Relaxed structures from a DFT study of one Hf atom on free-standing graphene with a divacancy

They can include metastable forms and reference structures, such as a clean host or a free molecule. Learned potentials proposed many of the starting structures, and made any amorphous part.

A slab (C70Hf, net moment 2 μB), relaxed in r2SCAN+rVV10:
71
Lattice="14.7285 0 0 -7.3642 12.7552 0 0 0 14" pbc="T T F"
C 4.296 6.024 6.243
C 3.067 6.734 6.243
C 5.545 2.485 6.336
C 3.088 3.927 6.305
C 5.539 3.895 6.286
C 1.854 4.639 6.305
C 4.309 4.614 6.256
C 6.769 4.595 6.301
C -0.623 6.045 6.333
C 1.839 6.04 6.257
C 6.76 6.011 6.31
C 0.601 6.746 6.286
C 5.524 6.718 6.289
C 3.054 8.144 6.293
C 0.592 8.161 6.304
C 1.823 8.861 6.316
C 6.752 0.355 6.398
C 4.313 1.786 6.4
C 6.768 1.771 6.368
C 3.104 2.52 6.408
C 8.001 2.469 6.385
C 0.628 3.949 6.406
C 7.996 3.886 6.354
C 10.455 3.884 6.443
C -0.612 4.629 6.397
C 9.226 4.59 6.384
C 11.67 4.604 6.43
C -3.07 6.026 6.391
C 9.214 6.007 6.381
C -1.853 6.748 6.363
C 7.983 6.711 6.372
C 10.431 6.729 6.403
C 5.507 8.118 6.376
C -1.865 8.165 6.382
C 4.274 8.83 6.378
C -0.635 8.869 6.356
C -0.64 10.286 6.389
C 1.817 10.27 6.38
C -1.866 10.998 6.447
C 0.593 10.984 6.389
C -1.85 12.41 6.435
C 0.61 12.399 6.412
C 9.211 0.344 6.464
C 4.29 0.371 6.478
C 9.226 1.757 6.459
C 10.471 2.456 6.515
C -1.826 3.902 6.475
C 7.972 8.125 6.466
C -4.31 8.15 6.456
C 6.733 8.806 6.502
C -3.094 8.87 6.455
C 9.187 8.851 6.533
C 4.257 10.235 6.507
C -3.111 10.298 6.514
C 3.048 10.968 6.474
C 3.069 12.383 6.541
C 1.896 1.83 6.577
C 12.932 2.483 6.635
C 0.635 2.558 6.576
C -4.331 11.002 6.65
C -4.318 12.442 6.635
C 11.676 0.312 6.706
C 1.868 0.45 6.748
C -0.546 1.844 6.749
C 11.691 1.752 6.652
C 6.725 10.192 6.715
C -5.571 10.269 6.7
C 5.462 10.921 6.717
C 7.91 10.902 6.88
C 5.485 12.303 6.884
Hf 0.023 0.041 7.757

A slab (C70Hf, net moment 2 μB), relaxed in r2SCAN+rVV10:
71
Lattice="14.7285 0 0 -7.3642 12.7552 0 0 0 14" pbc="T T F"
C 4.295 6.023 6.239
C 3.066 6.733 6.24
C 3.088 3.926 6.331
C 5.539 3.895 6.3
C 1.854 4.638 6.332
C 4.309 4.613 6.268
C 6.769 4.595 6.309
C 1.838 6.039 6.27
C 6.76 6.01 6.304
C 0.601 6.746 6.303
C 5.523 6.717 6.273
C 3.053 8.143 6.275
C 5.507 8.118 6.342
C 0.592 8.161 6.312
C 4.274 8.83 6.343
C 1.822 8.861 6.307
C 6.752 0.356 6.415
C 4.313 1.786 6.43
C 6.768 1.771 6.386
C 3.104 2.52 6.444
C 5.544 2.485 6.358
C 8.001 2.469 6.4
C 0.628 3.95 6.446
C 7.996 3.886 6.368
C -0.612 4.63 6.433
C 9.226 4.59 6.4
C -3.07 6.026 6.416
C -0.622 6.045 6.361
C 9.214 6.007 6.389
C -1.853 6.748 6.388
C 7.984 6.71 6.365
C 10.431 6.729 6.416
C 7.973 8.126 6.442
C -1.864 8.165 6.4
C -0.635 8.869 6.37
C -0.64 10.286 6.401
C 1.817 10.271 6.368
C 0.593 10.984 6.391
C 3.048 10.969 6.444
C 0.61 12.4 6.418
C 9.211 0.345 6.462
C 4.291 0.372 6.507
C 9.227 1.758 6.468
C 10.471 2.457 6.529
C -1.826 3.903 6.51
C 10.455 3.885 6.466
C 11.67 4.605 6.458
C -4.309 8.151 6.46
C 6.733 8.806 6.461
C -3.094 8.871 6.466
C 9.187 8.852 6.517
C 4.257 10.235 6.462
C -3.11 10.298 6.526
C -1.866 10.998 6.464
C -1.85 12.411 6.456
C 3.07 12.384 6.52
C 1.897 1.832 6.632
C 0.636 2.56 6.633
C 11.677 0.312 6.681
C 11.691 1.753 6.66
C 12.932 2.484 6.669
C 6.725 10.194 6.657
C -5.571 10.27 6.679
C 5.464 10.923 6.657
C -4.33 11.003 6.658
C -4.317 12.443 6.667
C 1.872 0.452 6.804
C -0.546 1.848 6.805
C 7.908 10.906 6.829
C 5.488 12.303 6.829
Hf 0.003 0.007 7.761
